Relaxed structures: I41/amd Sn(100) on I4/mcm Ta2Si(101)

4 cells of Sn(100) on 3 of Ta2Si(101), with [001] along [010]; the film is strained by +2.2% and −3.4% in the plane and +0.4% along its normal. The learned potential PET-MAD placed the film on the substrate, for up to three pairs of terminations. DFT then relaxed up to 6 Å on each side of the interface, with the rest of the substrate held and the rest of the film rigid, and the same atoms of each slab alone.

The interface (Si18Sn32Ta36), relaxed in r2SCAN+rVV10:
86
Lattice="-3.7641 4.8667 0 -7.5562 -9.7333 0 0 0 34.56" pbc="T T F"
Ta -8.345 -5.163 6.848
Si -10.799 -4.429 6.768
Si -5.771 -4.429 6.768
Ta -7.081 -0.296 6.848
Ta -2.052 -0.296 6.848
Si -4.507 0.438 6.768
Ta -5.663 -7.062 7.407
Ta -4.399 -2.195 7.407
Ta -3.135 2.671 7.407
Ta -8.245 -7.634 8.55
Ta -6.981 -2.767 8.55
Ta -5.717 2.1 8.55
Si -6.89 -5.366 8.928
Si -5.626 -0.499 8.928
Si -0.598 -0.499 8.928
Ta -9.433 -4.687 9.239
Ta -4.405 -4.687 9.239
Ta -3.141 0.18 9.239
Ta -5.665 -7.056 10.485
Ta -4.401 -2.189 10.485
Ta -3.137 2.678 10.485
Si -8.172 -6.34 10.838
Si -6.908 -1.473 10.838
Si -1.88 -1.473 10.838
Ta -8.117 -8.95 11.208
Ta -6.853 -4.083 11.208
Ta -5.589 0.783 11.208
Ta -9.423 -4.703 12.47
Ta -4.392 -4.697 12.476
Ta -3.135 0.165 12.466
Si -9.42 -7.308 12.803
Si -8.156 -2.436 12.793
Si -3.126 -2.433 12.801
Ta -6.899 -6.626 13.135
Ta -5.635 -1.758 13.138
Ta -4.378 3.12 13.133
Ta -6.905 -4.089 14.388
Ta -5.654 0.779 14.408
Ta -0.618 0.778 14.425
Si -9.425 -3.42 14.749
Si -4.393 -3.408 14.763
Si -3.154 1.473 14.758
Ta -9.388 -6.017 15.087
Ta -8.098 -1.171 15.089
Ta -3.068 -1.135 15.07
Ta -6.946 -6.684 16.33
Ta -5.628 -1.789 16.4
Ta -4.386 3.115 16.419
Si -5.624 -4.463 16.655
Si -4.399 0.551 16.71
Si -10.608 -4.409 16.752
Ta -8.072 -3.661 16.942
Ta -1.794 1.268 16.945
Ta -3.117 -3.763 17.011
Sn -3.12 -1.192 18.154
Sn -7.405 -1.188 18.651
Sn -7.969 -5.726 18.928
Sn -5.439 -3.367 19.106
Sn -9.685 -2.933 19.179
Sn -2.953 2.506 19.227
Sn -0.732 0.05 19.339
Sn -5.554 1.234 19.635
Sn -7.258 -1.33 21.815
Sn -7.705 -5.705 21.954
Sn -2.776 -2.316 22.096
Sn -5.382 -3.809 22.153
Sn -9.547 -3.268 22.179
Sn -4.614 -0.003 22.226
Sn -2.578 2.247 22.154
Sn -0.673 -0.163 22.264
Sn -6.836 -6.801 25.079
Sn -4.252 -5.271 25.078
Sn -8.718 -4.368 25.079
Sn -6.134 -2.837 25.078
Sn -3.999 -0.718 25.079
Sn -1.415 0.813 25.078
Sn -5.881 1.715 25.079
Sn -3.297 3.246 25.078
Sn -7.645 -5.766 27.86
Sn -5.361 -3.846 27.863
Sn -9.527 -3.333 27.86
Sn -2.926 -2.116 27.86
Sn -7.243 -1.412 27.863
Sn -0.642 -0.196 27.863
Sn -4.808 0.317 27.86
Sn -2.524 2.238 27.863

The strained slab of I41/amd Sn(100) alone (Sn32), relaxed in r2SCAN+rVV10:
32
Lattice="-3.7641 4.8667 0 -7.5562 -9.7333 0 0 0 21.6" pbc="T T F"
Sn -6.77 -6.925 6.556
Sn -4.39 -5.126 6.559
Sn -8.652 -4.492 6.556
Sn -6.272 -2.692 6.559
Sn -3.934 -0.841 6.555
Sn -1.553 0.959 6.56
Sn -5.816 1.592 6.555
Sn -3.435 3.392 6.56
Sn -7.645 -5.786 9.333
Sn -5.393 -3.821 9.338
Sn -9.527 -3.353 9.333
Sn -2.925 -2.138 9.333
Sn -7.276 -1.387 9.337
Sn -0.672 -0.175 9.337
Sn -4.807 0.295 9.333
Sn -2.554 2.259 9.337
Sn -6.855 -6.79 12.284
Sn -4.272 -5.259 12.284
Sn -8.738 -4.356 12.284
Sn -6.154 -2.826 12.284
Sn -4.019 -0.707 12.284
Sn -1.435 0.824 12.284
Sn -5.9 1.727 12.284
Sn -3.317 3.258 12.284
Sn -7.664 -5.754 15.066
Sn -5.38 -3.834 15.068
Sn -9.546 -3.321 15.066
Sn -2.945 -2.104 15.066
Sn -7.262 -1.401 15.068
Sn -0.661 -0.184 15.068
Sn -4.827 0.329 15.066
Sn -2.543 2.249 15.068
